Relaxed structures from a DFT study of N at the coincidence interface of Ru(0001) with Ti-terminated TiN(111)

They can include metastable forms and reference structures, such as a clean host or a free molecule. Learned potentials proposed many of the starting structures, and made any amorphous part.

A periodic cell (N40Ru96Ti52), relaxed in r2SCAN with the first 42 atoms held:
188
Lattice="10.8172 0 0 -5.4086 9.368 0 5.4086 -3.1227 22.3658" pbc="T T T"
N 11.245 -1.65 18.346
N 12.058 1.209 18.323
N 4.123 1.935 18.346
N 9.988 3.342 18.346
N 8.332 -2.351 18.398
N 14.12 -0.964 18.357
N 6.186 -0.238 18.398
N 9.146 0.509 18.357
N 7.038 2.648 18.37
N 2.091 4.081 18.357
N 4.997 4.837 18.37
N 7.913 5.509 18.37
N 0.021 6.216 18.398
Ti 4.906 -1.505 19.528
Ti 7.875 -0.608 19.528
Ti 10.822 0.037 19.503
Ti 2.873 0.724 19.503
Ti 5.772 1.468 19.542
Ti 11.661 2.865 19.503
Ti 6.649 4.332 19.535
Ti 9.567 5.004 19.542
Ti 1.758 5.74 19.528
Ti 4.608 6.523 19.542
Ti 12.869 -2.195 19.551
Ti 8.705 2.208 19.551
Ti 3.782 3.613 19.551
Ru 5.323 3.512 21.736
Ru 8.022 3.593 21.736
Ru 6.603 5.89 21.736
Ru 10.685 -1.152 21.754
Ru 13.416 -1.059 21.762
Ru 3.972 1.2 21.754
Ru 6.758 1.179 21.762
Ru 9.415 1.167 21.762
Ru 12.058 1.209 21.77
Ru 2.526 3.518 21.762
Ru 10.7 3.578 21.754
Ru 3.865 5.813 21.762
Ru 9.325 6.002 21.762
Ru 8.022 -1.197 21.864
Ru 5.342 -1.083 21.864
Ru 1.175 5.907 21.864
Ru 5.28 0.396 1.529
Ru 7.977 0.425 1.526
Ru 3.955 2.751 1.546
Ru 6.641 2.755 1.519
Ru 9.359 2.772 1.546
Ru -0.08 5.097 1.528
Ru 2.615 5.12 1.529
Ru 5.3 5.114 1.52
Ru 8.013 5.096 1.519
Ru -1.455 7.417 1.528
Ru 1.242 7.444 1.502
Ru 6.639 7.442 1.545
Ru 3.937 7.472 1.527
Ru 2.592 0.389 1.579
Ru 10.685 0.435 1.578
Ru 1.269 2.772 1.579
Ru 3.961 -0.393 3.648
Ru 6.645 -0.379 3.642
Ru 9.336 -0.37 3.642
Ru 5.308 1.96 3.64
Ru 7.998 1.973 3.637
Ru -1.455 4.326 3.64
Ru 1.258 4.332 3.647
Ru 3.955 4.316 3.637
Ru 6.653 4.313 3.633
Ru -2.81 6.647 3.639
Ru -0.1 6.653 3.642
Ru 2.592 6.66 3.641
Ru 5.287 6.655 3.64
Ru 1.235 -0.381 3.661
Ru -0.11 1.982 3.66
Ru 2.609 1.965 3.662
Ru 2.602 0.383 5.776
Ru 5.309 0.395 5.819
Ru 7.999 0.403 5.791
Ru 10.699 0.401 5.776
Ru 3.968 2.738 5.799
Ru 6.662 2.747 5.808
Ru 1.251 2.752 5.77
Ru 9.354 2.765 5.788
Ru -0.106 5.092 5.815
Ru 2.606 5.082 5.814
Ru 5.303 5.078 5.809
Ru 8.001 5.089 5.81
Ru -1.462 7.415 5.814
Ru 1.245 7.425 5.818
Ru 3.942 7.42 5.803
Ru 6.643 7.409 5.79
Ru 3.953 -0.398 7.913
Ru 6.668 -0.38 7.943
Ru 9.35 -0.384 7.891
Ru 12.039 -0.405 7.861
Ru 2.613 1.927 7.851
Ru 5.329 1.945 7.922
Ru 8.036 1.969 7.892
Ru 10.715 1.978 7.854
Ru 1.259 4.292 7.909
Ru 3.957 4.267 7.913
Ru 6.658 4.298 7.93
Ru 9.351 4.323 7.926
Ru -0.112 6.643 7.937
Ru 2.599 6.616 7.938
Ru 5.284 6.621 7.911
Ru 7.979 6.643 7.928
Ru 10.7 0.44 9.938
Ru 1.301 2.693 9.942
Ru 2.555 0.342 9.954
Ru 3.862 2.557 10.044
Ru 5.309 0.282 10.079
Ru 8.049 0.421 10.056
Ru 6.849 2.691 10.068
Ru 9.439 2.803 10.053
Ru 2.57 5.032 10.09
Ru -0.043 5.102 10.056
Ru 5.277 5.135 10.095
Ru 8 5.129 10.098
Ru -1.468 7.418 10.066
Ru 1.241 7.41 10.054
Ru 3.904 7.433 10.053
Ru 6.532 7.442 10.056
N 5.334 3.363 11.128
Ti 5.012 -1.409 12.334
Ti 7.871 -0.723 12.317
Ti 10.828 -0.076 12.293
Ti 2.971 0.808 12.32
Ti 5.799 1.555 12.28
Ti 8.682 2.162 12.308
Ti 0.734 2.945 12.297
Ti 3.757 3.677 12.344
Ti 6.619 4.347 12.344
Ti 9.513 5.057 12.28
Ti 1.643 5.81 12.329
Ti 4.585 6.495 12.319
Ti 7.529 7.205 12.29
N 12.513 -0.458 13.433
N 10.375 1.663 13.425
N 2.459 2.457 13.445
N 9.554 -1.193 13.472
N 4.581 0.272 13.481
N 7.448 0.964 13.481
N 8.306 3.838 13.478
N 0.392 4.597 13.478
N 3.307 5.34 13.508
N 6.258 6.035 13.479
N -1.646 6.737 13.487
N 1.235 7.47 13.509
N 5.39 3.159 13.618
Ti 12.049 1.218 14.634
Ti 11.239 -1.66 14.67
Ti 3.321 -0.947 14.669
Ti 6.216 -0.218 14.679
Ti 9.146 0.491 14.661
Ti 4.14 1.938 14.704
Ti 7.06 2.647 14.711
Ti 9.979 3.373 14.673
Ti 2.07 4.106 14.674
Ti 4.979 4.847 14.715
Ti 7.91 5.534 14.682
Ti -0.004 6.257 14.677
Ti 2.898 7.002 14.687
N 12.9 -2.15 15.914
N 4.984 -1.431 15.936
N 7.891 -0.701 15.935
N 10.81 0.014 15.9
N 2.898 0.735 15.904
N 5.806 1.454 15.936
N 8.725 2.167 15.915
N 11.637 2.894 15.901
N 3.727 3.631 15.929
N 6.654 4.342 15.934
N 9.565 5.048 15.924
N 1.657 5.783 15.938
N 4.575 6.516 15.932
Ti 6.647 -1.911 17.198
Ti 9.563 -1.186 17.169
Ti 12.485 -0.465 17.151
Ti 4.564 0.246 17.174
Ti 7.47 0.968 17.169
Ti 10.386 1.682 17.15
Ti 2.478 2.423 17.158
Ti 5.384 3.142 17.166
Ti 8.316 3.838 17.164
Ti 0.411 4.572 17.169
Ti 3.325 5.308 17.172
Ti 6.252 6.029 17.165
Ti 9.151 6.724 17.164

A periodic cell (N40Ru96Ti52), relaxed in r2SCAN with the first 42 atoms held:
188
Lattice="10.8172 0 0 -5.4086 9.368 0 5.4086 -3.1227 22.3658" pbc="T T T"
N 11.245 -1.65 18.346
N 12.058 1.209 18.323
N 4.123 1.935 18.346
N 9.988 3.342 18.346
N 8.332 -2.351 18.398
N 14.12 -0.964 18.357
N 6.186 -0.238 18.398
N 9.146 0.509 18.357
N 7.038 2.648 18.37
N 2.091 4.081 18.357
N 4.997 4.837 18.37
N 7.913 5.509 18.37
N 0.021 6.216 18.398
Ti 4.906 -1.505 19.528
Ti 7.875 -0.608 19.528
Ti 10.822 0.037 19.503
Ti 2.873 0.724 19.503
Ti 5.772 1.468 19.542
Ti 11.661 2.865 19.503
Ti 6.649 4.332 19.535
Ti 9.567 5.004 19.542
Ti 1.758 5.74 19.528
Ti 4.608 6.523 19.542
Ti 12.869 -2.195 19.551
Ti 8.705 2.208 19.551
Ti 3.782 3.613 19.551
Ru 5.323 3.512 21.736
Ru 8.022 3.593 21.736
Ru 6.603 5.89 21.736
Ru 10.685 -1.152 21.754
Ru 13.416 -1.059 21.762
Ru 3.972 1.2 21.754
Ru 6.758 1.179 21.762
Ru 9.415 1.167 21.762
Ru 12.058 1.209 21.77
Ru 2.526 3.518 21.762
Ru 10.7 3.578 21.754
Ru 3.865 5.813 21.762
Ru 9.325 6.002 21.762
Ru 8.022 -1.197 21.864
Ru 5.342 -1.083 21.864
Ru 1.175 5.907 21.864
Ru 5.268 0.384 1.526
Ru 7.966 0.414 1.529
Ru 3.945 2.74 1.547
Ru 6.63 2.744 1.518
Ru 9.349 2.759 1.547
Ru -0.091 5.084 1.526
Ru 2.604 5.108 1.529
Ru 5.29 5.102 1.518
Ru 8.002 5.082 1.519
Ru -1.466 7.404 1.524
Ru 1.231 7.432 1.498
Ru 6.629 7.431 1.543
Ru 3.927 7.458 1.528
Ru 2.582 0.379 1.579
Ru 10.675 0.423 1.581
Ru 1.258 2.759 1.583
Ru 3.936 -0.416 3.644
Ru 6.623 -0.402 3.637
Ru 9.314 -0.391 3.64
Ru 5.287 1.94 3.639
Ru 7.977 1.953 3.636
Ru -1.475 4.301 3.641
Ru 3.935 4.294 3.64
Ru 6.631 4.291 3.635
Ru -2.83 6.622 3.634
Ru -0.123 6.627 3.637
Ru 2.573 6.636 3.638
Ru 5.267 6.63 3.639
Ru 1.218 -0.405 3.661
Ru 2.589 1.946 3.662
Ru -0.132 1.959 3.666
Ru 1.237 4.306 3.651
Ru 2.579 0.359 5.774
Ru 5.27 0.366 5.805
Ru 7.959 0.376 5.796
Ru 10.671 0.366 5.772
Ru 1.23 2.714 5.786
Ru 3.939 2.704 5.804
Ru 6.625 2.722 5.808
Ru 9.323 2.729 5.791
Ru -0.14 5.048 5.811
Ru 2.578 5.045 5.813
Ru 5.273 5.043 5.812
Ru 7.972 5.049 5.808
Ru -1.494 7.378 5.81
Ru 1.211 7.379 5.788
Ru 3.91 7.375 5.798
Ru 6.612 7.365 5.783
Ru 12.034 -0.462 7.825
Ru 3.906 -0.438 7.907
Ru 6.598 -0.447 7.888
Ru 9.296 -0.442 7.852
Ru 2.583 1.891 7.881
Ru 5.291 1.911 7.925
Ru 7.981 1.939 7.903
Ru 10.684 1.931 7.858
Ru 1.222 4.237 7.916
Ru 3.921 4.23 7.929
Ru 9.318 4.26 7.947
Ru -0.153 6.591 7.93
Ru 2.548 6.58 7.927
Ru 5.243 6.584 7.925
Ru 7.942 6.596 7.92
Ru 6.619 4.262 7.955
Ru 10.688 0.343 9.86
Ru 2.488 0.266 9.968
Ru 7.831 0.361 9.996
Ru 1.265 2.635 9.992
Ru -0.096 5.034 10.048
Ru 1.177 7.389 10.047
Ru 5.249 0.277 10.05
Ru 3.935 2.593 10.07
Ru 6.645 2.716 10.093
Ru 9.41 2.746 10.072
Ru 2.545 4.976 10.077
Ru 5.236 5.003 10.089
Ru 7.958 5.068 10.098
Ru -1.513 7.372 10.065
Ru 3.831 7.369 10.055
Ru 6.506 7.405 10.059
N 9.316 0.768 11.216
Ti 5.033 -1.387 12.323
Ti 7.967 -0.692 12.317
Ti 10.845 -0.006 12.346
Ti 2.98 0.841 12.298
Ti 5.83 1.518 12.288
Ti 0.772 3.006 12.33
Ti 3.75 3.684 12.29
Ti 6.655 4.37 12.304
Ti 9.525 5.09 12.295
Ti 1.676 5.847 12.315
Ti 4.617 6.487 12.286
Ti 7.541 7.246 12.289
Ti 8.664 2.188 12.41
N 2.48 2.485 13.449
N 6.677 -1.871 13.498
N 9.603 -1.169 13.493
N 12.54 -0.43 13.461
N 4.594 0.286 13.476
N 7.474 0.973 13.509
N 10.407 1.722 13.498
N 5.395 3.179 13.469
N 8.308 3.898 13.505
N 0.404 4.639 13.49
N 3.333 5.355 13.482
N 6.278 6.047 13.468
N -1.631 6.767 13.488
Ti 11.264 -1.651 14.678
Ti 3.342 -0.921 14.666
Ti 6.241 -0.21 14.678
Ti 9.165 0.517 14.727
Ti 12.087 1.246 14.662
Ti 4.157 1.965 14.673
Ti 7.042 2.678 14.704
Ti 9.984 3.415 14.704
Ti 2.088 4.137 14.672
Ti 4.995 4.854 14.682
Ti 7.923 5.561 14.683
Ti 0.015 6.283 14.676
Ti 2.922 7.015 14.683
N 12.911 -2.134 15.92
N 4.997 -1.417 15.937
N 7.899 -0.695 15.941
N 10.829 0.025 15.911
N 2.916 0.751 15.906
N 5.81 1.469 15.927
N 8.725 2.188 15.928
N 11.651 2.913 15.907
N 3.743 3.642 15.915
N 6.653 4.355 15.925
N 9.575 5.073 15.932
N 1.671 5.8 15.936
N 4.587 6.52 15.923
Ti 6.655 -1.903 17.197
Ti 9.567 -1.182 17.172
Ti 12.486 -0.461 17.153
Ti 4.567 0.256 17.167
Ti 7.472 0.978 17.169
Ti 10.395 1.689 17.163
Ti 2.487 2.43 17.157
Ti 5.386 3.148 17.163
Ti 8.316 3.84 17.16
Ti 0.419 4.579 17.172
Ti 3.334 5.312 17.167
Ti 6.252 6.031 17.16
Ti 9.154 6.73 17.164

A periodic cell (N40Ru95Ti52), relaxed in r2SCAN with the first 42 atoms held:
187
Lattice="10.8172 0 0 -5.4086 9.368 0 5.4086 -3.1227 22.3658" pbc="T T T"
N 11.245 -1.65 18.346
N 12.058 1.209 18.323
N 4.123 1.935 18.346
N 9.988 3.342 18.346
N 8.332 -2.351 18.398
N 14.12 -0.964 18.357
N 6.186 -0.238 18.398
N 9.146 0.509 18.357
N 7.038 2.648 18.37
N 2.091 4.081 18.357
N 4.997 4.837 18.37
N 7.913 5.509 18.37
N 0.021 6.216 18.398
Ti 4.906 -1.505 19.528
Ti 7.875 -0.608 19.528
Ti 10.822 0.037 19.503
Ti 2.873 0.724 19.503
Ti 5.772 1.468 19.542
Ti 11.661 2.865 19.503
Ti 6.649 4.332 19.535
Ti 9.567 5.004 19.542
Ti 1.758 5.74 19.528
Ti 4.608 6.523 19.542
Ti 12.869 -2.195 19.551
Ti 8.705 2.208 19.551
Ti 3.782 3.613 19.551
Ru 5.323 3.512 21.736
Ru 8.022 3.593 21.736
Ru 6.603 5.89 21.736
Ru 10.685 -1.152 21.754
Ru 13.416 -1.059 21.762
Ru 3.972 1.2 21.754
Ru 6.758 1.179 21.762
Ru 9.415 1.167 21.762
Ru 12.058 1.209 21.77
Ru 2.526 3.518 21.762
Ru 10.7 3.578 21.754
Ru 3.865 5.813 21.762
Ru 9.325 6.002 21.762
Ru 8.022 -1.197 21.864
Ru 5.342 -1.083 21.864
Ru 1.175 5.907 21.864
Ru 5.248 0.39 1.534
Ru 7.946 0.421 1.529
Ru 6.611 2.749 1.52
Ru -0.113 5.092 1.532
Ru 2.583 5.116 1.537
Ru 5.272 5.108 1.524
Ru 7.981 5.09 1.524
Ru -1.488 7.412 1.532
Ru 1.212 7.44 1.507
Ru 3.906 7.466 1.536
Ru 2.56 0.385 1.586
Ru 10.653 0.428 1.584
Ru 3.925 2.748 1.553
Ru 1.238 2.766 1.586
Ru 9.328 2.764 1.558
Ru 6.608 7.438 1.552
Ru 6.587 -0.387 3.647
Ru 5.249 1.95 3.649
Ru 7.938 1.964 3.644
Ru -1.514 4.313 3.645
Ru 3.897 4.306 3.65
Ru -2.872 6.637 3.645
Ru -0.16 6.642 3.647
Ru 2.534 6.65 3.649
Ru 1.177 -0.392 3.671
Ru 3.898 -0.401 3.654
Ru 9.274 -0.38 3.662
Ru -0.172 1.971 3.668
Ru 2.551 1.955 3.672
Ru 1.196 4.318 3.664
Ru 6.595 4.301 3.658
Ru 5.233 6.643 3.651
Ru 2.509 0.379 5.802
Ru 5.212 0.383 5.827
Ru 7.902 0.398 5.819
Ru 10.607 0.383 5.791
Ru 1.163 2.727 5.79
Ru 3.879 2.726 5.814
Ru 6.571 2.729 5.829
Ru 9.259 2.742 5.803
Ru -0.2 5.072 5.821
Ru 2.52 5.062 5.824
Ru 5.217 5.062 5.824
Ru 7.918 5.072 5.827
Ru -1.558 7.404 5.817
Ru 1.156 7.407 5.819
Ru 3.852 7.402 5.82
Ru 6.555 7.394 5.815
Ru 3.823 -0.411 7.926
Ru 6.533 -0.414 7.935
Ru 9.215 -0.414 7.916
Ru 11.927 -0.419 7.881
Ru 2.494 1.927 7.906
Ru 5.199 1.929 7.936
Ru 10.571 1.948 7.858
Ru 7.947 1.974 7.941
Ru 1.135 4.253 7.915
Ru 3.847 4.257 7.937
Ru 9.227 4.261 7.937
Ru -0.224 6.621 7.937
Ru 2.48 6.593 7.935
Ru 5.169 6.603 7.937
Ru 7.871 6.631 7.937
Ru 6.555 4.28 7.975
Ru 10.509 0.389 9.949
Ru 2.402 0.338 9.997
Ru 7.846 0.392 10.046
Ru 1.069 2.632 9.973
Ru -0.191 5.087 10.034
Ru 5.162 0.313 10.067
Ru 3.83 2.61 10.075
Ru 6.553 2.703 10.07
Ru 2.47 4.991 10.093
Ru 5.155 5.023 10.095
Ru 7.839 5.135 10.115
Ru -1.58 7.394 10.078
Ru 1.095 7.395 10.06
Ru 3.741 7.392 10.085
Ru 6.418 7.435 10.075
N 10.175 3.384 11.092
Ti 8.886 2.273 12.008
Ti 5.053 -1.403 12.338
Ti 7.952 -0.699 12.31
Ti 10.92 -0.038 12.291
Ti 3.04 0.819 12.309
Ti 5.913 1.496 12.279
Ti 3.809 3.686 12.3
Ti 6.7 4.364 12.286
Ti 9.57 5.081 12.299
Ti 1.718 5.853 12.321
Ti 4.641 6.496 12.293
Ti 7.562 7.231 12.284
Ti 0.857 3.009 12.393
N 12.574 -0.439 13.448
N 10.445 1.704 13.41
N 8.359 3.84 13.432
N 6.694 -1.874 13.505
N 9.625 -1.163 13.452
N 4.637 0.277 13.485
N 7.531 0.981 13.451
N 2.561 2.464 13.47
N 5.447 3.159 13.46
N 0.444 4.637 13.503
N 3.368 5.351 13.49
N 6.303 6.039 13.461
N -1.61 6.757 13.494
Ti 9.181 0.53 14.628
Ti 7.112 2.647 14.633
Ti 11.277 -1.647 14.671
Ti 3.364 -0.936 14.667
Ti 6.26 -0.225 14.685
Ti 12.12 1.232 14.653
Ti 4.2 1.954 14.674
Ti 9.997 3.377 14.681
Ti 2.132 4.133 14.695
Ti 5.035 4.848 14.68
Ti 7.945 5.558 14.674
Ti 0.039 6.276 14.691
Ti 2.952 7.025 14.679
N 12.923 -2.145 15.914
N 5.012 -1.42 15.939
N 7.925 -0.69 15.925
N 10.836 0.027 15.89
N 2.935 0.746 15.906
N 5.847 1.468 15.916
N 8.748 2.177 15.897
N 11.667 2.904 15.902
N 3.771 3.635 15.917
N 6.682 4.34 15.907
N 9.588 5.057 15.921
N 1.689 5.799 15.937
N 4.606 6.517 15.92
Ti 7.49 0.981 17.147
Ti 10.402 1.684 17.146
Ti 8.324 3.84 17.146
Ti 6.663 -1.909 17.197
Ti 9.574 -1.178 17.165
Ti 12.495 -0.465 17.151
Ti 4.575 0.253 17.167
Ti 2.494 2.426 17.158
Ti 5.403 3.145 17.152
Ti 0.423 4.571 17.171
Ti 3.343 5.312 17.162
Ti 6.261 6.03 17.157
Ti 9.163 6.728 17.163

A slab (N40Ru96Ti52, net moment 6.1 μB), relaxed in r2SCAN with the first 42 atoms held:
188
Lattice="10.8172 0 0 -5.4086 9.368 0 0 0 33.02" pbc="T T F"
N 9.146 0.509 12.517
N 1.241 1.209 12.483
N 4.123 1.935 12.506
N 7.038 2.648 12.53
N -0.829 3.342 12.506
N 2.091 4.081 12.517
N 4.997 4.837 12.53
N -2.904 5.509 12.53
N 5.836 7.718 12.506
N -2.106 8.404 12.517
N 0.021 6.216 12.559
N 2.923 7.017 12.559
N 0.777 9.129 12.559
Ti 0.005 0.037 13.664
Ti 2.873 0.724 13.664
Ti 5.772 1.468 13.702
Ti 8.705 2.208 13.712
Ti 0.844 2.865 13.664
Ti 3.782 3.613 13.712
Ti 6.649 4.331 13.696
Ti -1.25 5.003 13.702
Ti 1.758 5.74 13.688
Ti 4.608 6.523 13.702
Ti -3.357 7.173 13.712
Ti -0.503 7.863 13.688
Ti 2.466 8.76 13.688
Ru 1.241 1.209 15.93
Ru 3.972 1.2 15.915
Ru 6.758 1.179 15.923
Ru 9.415 1.167 15.922
Ru 2.525 3.518 15.922
Ru 5.323 3.512 15.897
Ru -0.117 3.578 15.915
Ru 8.022 3.593 15.897
Ru 3.865 5.813 15.923
Ru 6.602 5.89 15.897
Ru -1.492 6.002 15.923
Ru 5.276 8.216 15.915
Ru -2.811 8.309 15.922
Ru 1.175 5.907 16.024
Ru 2.613 8.171 16.024
Ru -0.067 8.285 16.024
N 0.825 9.134 5.38
Ti 5.841 1.356 6.396
Ti -0.353 7.999 6.399
Ti 2.397 8.682 6.399
Ti 10.784 0.006 6.515
Ti 2.891 0.733 6.527
Ti 8.737 2.181 6.525
Ti 0.822 2.892 6.505
Ti 3.749 3.59 6.514
Ti 6.648 4.307 6.506
Ti -1.242 5.075 6.514
Ti 1.661 5.759 6.53
Ti 4.547 6.505 6.51
Ti -3.313 7.224 6.508
N 4.571 0.246 7.621
N 7.476 0.966 7.622
N -0.425 1.689 7.626
N 2.489 2.412 7.626
N 5.396 3.139 7.614
N 8.314 3.85 7.619
N 0.409 4.571 7.631
N 3.322 5.294 7.623
N 6.235 6.013 7.601
N -1.673 6.725 7.618
N 1.241 7.456 7.624
N 4.16 8.174 7.617
N -3.752 8.894 7.618
Ti 9.146 0.477 8.829
Ti 1.237 1.206 8.826
Ti 4.163 1.939 8.832
Ti 7.046 2.656 8.826
Ti -0.838 3.377 8.835
Ti 2.082 4.09 8.833
Ti 4.98 4.835 8.831
Ti -2.93 5.514 8.83
Ti -0.018 6.255 8.837
Ti 2.918 6.988 8.834
Ti 5.836 7.692 8.832
Ti -2.086 8.393 8.827
Ti 0.823 9.133 8.839
N 10.809 0.005 10.069
N 2.912 0.726 10.067
N 5.812 1.449 10.08
N 8.718 2.163 10.072
N 0.824 2.892 10.072
N 3.739 3.619 10.075
N 6.648 4.33 10.079
N -1.255 5.048 10.082
N 1.659 5.782 10.088
N 4.572 6.5 10.081
N -3.327 7.208 10.075
N -0.421 7.931 10.089
N 2.483 8.656 10.089
Ti 4.564 0.242 11.328
Ti 7.467 0.97 11.327
Ti -0.43 1.681 11.324
Ti 2.484 2.417 11.323
Ti 5.39 3.137 11.318
Ti 8.317 3.833 11.325
Ti 0.418 4.571 11.336
Ti 3.327 5.302 11.333
Ti 6.246 6.021 11.323
Ti -1.666 6.722 11.327
Ti 4.149 8.181 11.328
Ti -3.743 8.898 11.323
Ti 1.24 7.455 11.355
Ru -0.113 2.003 18.044
Ru 2.601 1.983 18.045
Ru 6.647 4.332 18.031
Ru -4.181 9.011 18.045
Ru 5.324 1.984 18.056
Ru 8.02 2.008 18.056
Ru 1.228 4.332 18.074
Ru 3.948 4.305 18.057
Ru -1.475 4.361 18.056
Ru 2.587 6.647 18.111
Ru -2.844 6.682 18.056
Ru -0.136 6.691 18.111
Ru 5.274 6.652 18.057
Ru -1.461 9.026 18.073
Ru 1.264 9.026 18.11
Ru 3.949 9.007 18.073
Ru 1.238 1.209 20.157
Ru 3.947 1.216 20.17
Ru 6.659 1.222 20.176
Ru 9.358 1.214 20.168
Ru 2.592 3.543 20.168
Ru 5.301 3.547 20.167
Ru -0.122 3.551 20.169
Ru 7.999 3.558 20.167
Ru -1.484 5.897 20.176
Ru 1.23 5.887 20.196
Ru 3.948 5.875 20.176
Ru 6.641 5.889 20.166
Ru -2.825 8.238 20.168
Ru -0.115 8.245 20.196
Ru 2.6 8.231 20.196
Ru 5.299 8.228 20.169
Ru -0.113 1.992 22.329
Ru 2.588 1.988 22.329
Ru 5.294 1.99 22.333
Ru 8.002 1.992 22.333
Ru -1.468 4.334 22.333
Ru 1.236 4.329 22.33
Ru 3.94 4.329 22.333
Ru 6.645 4.333 22.321
Ru -2.824 6.678 22.333
Ru -0.118 6.675 22.333
Ru 2.59 6.673 22.333
Ru 5.292 6.674 22.333
Ru -4.174 9.019 22.329
Ru -1.471 9.019 22.33
Ru 1.238 9.02 22.333
Ru 3.945 9.019 22.331
Ru 1.236 1.21 24.471
Ru 3.94 1.211 24.47
Ru 6.645 1.211 24.467
Ru 9.35 1.209 24.469
Ru -0.117 3.55 24.47
Ru 2.588 3.551 24.469
Ru 5.294 3.553 24.468
Ru 7.996 3.552 24.468
Ru -1.47 5.893 24.467
Ru 1.236 5.893 24.472
Ru 3.942 5.893 24.467
Ru 6.645 5.893 24.468
Ru -2.82 8.237 24.469
Ru -0.117 8.236 24.472
Ru 2.589 8.236 24.472
Ru 5.294 8.236 24.47
Ru -0.117 1.991 26.514
Ru 2.59 1.992 26.514
Ru 5.294 1.994 26.515
Ru 7.998 1.992 26.515
Ru -1.47 4.332 26.515
Ru 1.236 4.333 26.513
Ru 3.943 4.333 26.515
Ru 6.646 4.333 26.514
Ru -2.82 6.674 26.515
Ru -0.116 6.677 26.513
Ru 2.588 6.673 26.513
Ru 5.296 6.673 26.515
Ru -4.17 9.015 26.514
Ru -1.467 9.018 26.513
Ru 1.24 9.017 26.513
Ru 3.942 9.016 26.513
